Relaxed structures from a DFT study of these cases:
- the reaction Ru(tmm)(CO)3 → Ru(tmm)(CO)2* + CO (Ru(tmm)(CO)3 = tricarbonyl(trimethylenemethane)ruthenium) on amorphous Ta2O5 with 4.7 OH per nm²
- the reaction O-H* + Ru(tmm)(CO)3 → O-Ru(CO)3(tmm·H)* (Ru(tmm)(CO)3 = tricarbonyl(trimethylenemethane)ruthenium) on amorphous Ta2O5 with 4.7 OH per nm²
- tricarbonyl(trimethylenemethane)ruthenium adsorbed on amorphous Ta2O5 with 4.7 OH per nm²

They can include metastable forms and reference structures, such as a clean host or a free molecule. Learned potentials proposed many of the starting structures, and made any amorphous part.

A slab (C7H18O69RuTa24), relaxed in r2SCAN+rVV10 with the first 49 atoms held:
119
Lattice="11.1278 0 0 -0.443 11.4116 0 0 0 32.5" pbc="T T F"
H 3.724 9.519 6
H 2.882 7.387 6.176
O 2.842 9.295 6.318
O 2.924 6.495 6.567
H 0.595 9.244 6.573
H 1.854 0.684 7.546
O 0.745 9.534 7.479
H 6.773 5.905 7.679
O 9.882 7.999 7.74
O 7.698 6.181 7.752
O 4.599 10.292 7.785
O 2.536 0.328 8.125
O 4.84 5.154 8.054
Ta 2.679 9.712 8.248
Ta 3.183 6.081 8.387
O 7.596 0.341 8.471
O 9.711 10.951 8.577
H 5.228 4.592 8.747
O 1.61 5.16 8.701
O 10.525 2.332 8.774
O 10.202 5.142 8.752
Ta 9.133 6.652 8.841
O 3.209 7.957 8.753
Ta 5.841 0.005 9.033
O 1.934 2.64 8.963
Ta 10.502 9.309 9.037
O 4.866 1.625 9.154
Ta 9.224 1.087 9.33
Ta 0.372 3.85 9.551
O 7.918 2.576 9.663
O 1.227 9.526 9.707
Ta 3.028 1.444 9.814
O 8.508 8.423 9.819
O 3.427 10.754 9.916
O -0.254 7.551 10.128
O 3.652 5.792 10.381
O 8.093 5.994 10.474
O 5.946 4.169 10.618
O 5.814 10.594 10.649
Ta 7.89 4.029 10.814
O 9.86 3.814 10.904
O 9.649 0.663 11.041
O 5.704 8.032 10.97
O 10.435 9.963 11.014
O 1.763 1.004 11.234
O 3.557 2.826 11.165
O 1.224 3.877 11.188
Ta 7.494 7.897 11.373
O 2.809 8.551 11.393
Ta 0.813 8.425 11.542
Ta 4.325 4.611 11.55
Ta 4.383 9.507 11.608
Ta -0.203 11.394 12.218
O 1.223 6.76 12.406
O 7.703 9.369 12.505
O 3.793 11.21 12.505
O -0.035 2.014 12.579
O 8.014 3.504 12.581
Ta 1.962 2.708 12.721
O 10.208 8.098 12.707
O 0.991 9.974 12.732
O 5.359 5.516 12.891
Ta 10.053 3.59 12.954
O 2.917 4.597 12.95
O 9.978 5.428 12.97
O 7.691 6.79 12.984
O 4.809 8.988 13.344
O 3.586 2.299 13.686
O 9.696 11.08 13.685
O 1.662 0.868 13.776
O 0.796 3.912 13.847
Ta 1.745 5.839 14.016
Ta 3.535 0.388 14.084
Ta 9.648 7.005 14.056
O 3.063 7.152 14.23
Ta 8.185 10.159 14.23
O 6.667 11.264 14.201
Ta 6.479 5.956 14.322
O 9.391 3.184 14.719
O 0.139 6.663 14.916
O 8.623 8.436 14.956
O 2.9 10.077 15.015
O 8.329 5.67 15.136
Ta 3.996 8.54 15.144
O 6.281 4.287 15.266
O 5.656 7.243 15.278
O 4.899 0.772 15.431
H 10.482 0.908 15.403
O 2.323 5.282 15.829
H 0.021 10.098 15.756
Ta 8.019 3.776 15.852
Ta 6.62 0.317 16.064
O 5.426 9.673 16.141
H 0.605 1.813 16.216
O 8.021 10.741 16.201
O 7.421 2.022 16.264
H 1.837 4.612 16.317
C 10.818 1.232 16.379
H 6.084 9.074 16.513
H 10.084 1.892 16.835
H 2.963 6.904 16.763
O 3.309 7.816 16.773
C -0.023 10.244 16.831
C 0.034 0.117 17.303
H 0.691 9.645 17.386
C 8.488 8.235 17.51
O 8.64 4.227 17.578
O 8.144 7.145 17.582
H 8.66 5.135 17.898
Ru 9.129 9.988 17.924
O 6.245 0.169 17.953
H 5.197 10.932 18.32
C 10.896 0.326 18.666
H 10.434 1.263 18.955
C 10.109 9.128 19.241
C 7.777 10.353 19.268
H -0.084 11.259 19.437
O 10.7 8.554 20.033
O 7.194 10.479 20.239

A slab (C6H18O68RuTa24), relaxed in r2SCAN+rVV10 with the first 49 atoms held:
117
Lattice="11.1278 0 0 -0.443 11.4116 0 0 0 32.5" pbc="T T F"
H 3.724 9.519 6
H 2.882 7.387 6.176
O 2.842 9.295 6.318
O 2.924 6.495 6.567
H 0.595 9.244 6.573
H 1.854 0.684 7.546
O 0.745 9.534 7.479
H 6.773 5.905 7.679
O 9.882 7.999 7.74
O 7.698 6.181 7.752
O 4.599 10.292 7.785
O 2.536 0.328 8.125
O 4.84 5.154 8.054
Ta 2.679 9.712 8.248
Ta 3.183 6.081 8.387
O 7.596 0.341 8.471
O 9.711 10.951 8.577
H 5.228 4.592 8.747
O 1.61 5.16 8.701
O 10.525 2.332 8.774
O 10.202 5.142 8.752
Ta 9.133 6.652 8.841
O 3.209 7.957 8.753
Ta 5.841 0.005 9.033
O 1.934 2.64 8.963
Ta 10.502 9.309 9.037
O 4.866 1.625 9.154
Ta 9.224 1.087 9.33
Ta 0.372 3.85 9.551
O 7.918 2.576 9.663
O 1.227 9.526 9.707
Ta 3.028 1.444 9.814
O 8.508 8.423 9.819
O 3.427 10.754 9.916
O -0.254 7.551 10.128
O 3.652 5.792 10.381
O 8.093 5.994 10.474
O 5.946 4.169 10.618
O 5.814 10.594 10.649
Ta 7.89 4.029 10.814
O 9.86 3.814 10.904
O 9.649 0.663 11.041
O 5.704 8.032 10.97
O 10.435 9.963 11.014
O 1.763 1.004 11.234
O 3.557 2.826 11.165
O 1.224 3.877 11.188
Ta 7.494 7.897 11.373
O 2.809 8.551 11.393
Ta 4.326 4.614 11.553
Ta 0.807 8.432 11.552
Ta 4.363 9.536 11.611
Ta 0.235 0.002 12.211
O 1.244 6.763 12.441
O -0.055 2.044 12.539
O 7.726 9.406 12.457
O 8.015 3.519 12.594
O 3.711 11.143 12.589
Ta 1.957 2.696 12.711
O 10.215 8.092 12.728
O 0.991 9.975 12.719
O 5.374 5.526 12.875
Ta 10.036 3.591 12.983
O 2.932 4.578 12.967
O 9.992 5.431 12.992
O 7.695 6.825 12.999
O 4.857 8.976 13.339
O 1.587 0.862 13.708
O 3.553 2.247 13.693
O 9.732 11.108 13.698
O 0.807 3.907 13.857
Ta 1.715 5.798 14.016
Ta 9.654 7.009 14.096
Ta 3.413 0.352 14.166
O 3.072 7.111 14.242
Ta 8.233 10.144 14.152
O 6.772 11.307 14.216
Ta 6.496 5.929 14.32
O 9.424 3.171 14.772
O 0.153 6.661 14.935
O 8.655 8.466 14.978
O 2.924 9.991 15.017
O 8.335 5.675 15.132
Ta 4.052 8.484 15.084
O 6.306 4.251 15.212
O 5.634 7.157 15.336
O 4.909 0.742 15.394
Ta 8.032 3.765 15.879
O 2.316 5.282 15.883
Ta 6.582 0.315 16.046
O 5.514 9.647 16.05
O 7.392 2.009 16.229
O 8.06 10.748 16.166
O 2.386 1.063 16.261
H 2.682 6.068 16.332
H 6.159 9.046 16.442
C 2.357 2.179 16.618
O 3.357 7.86 16.82
H 8.443 10.276 16.908
H 4.948 4.946 17.276
H 2.722 8.363 17.336
Ru 2.373 3.789 17.52
H 5.171 3.137 17.579
O 8.415 4.285 17.621
C 4.606 4.041 17.765
O 6.337 0.109 17.94
C 0.622 3.676 18.133
H 9.165 4.043 18.191
H 5.505 10.777 18.402
H 3.35 6.236 18.635
O 10.771 3.494 18.736
C 3.834 4.15 18.953
C 3.011 5.305 19.077
H 3.717 1.991 19.175
C 3.183 2.921 19.333
H 2.337 5.379 19.921
H 2.505 2.933 20.178
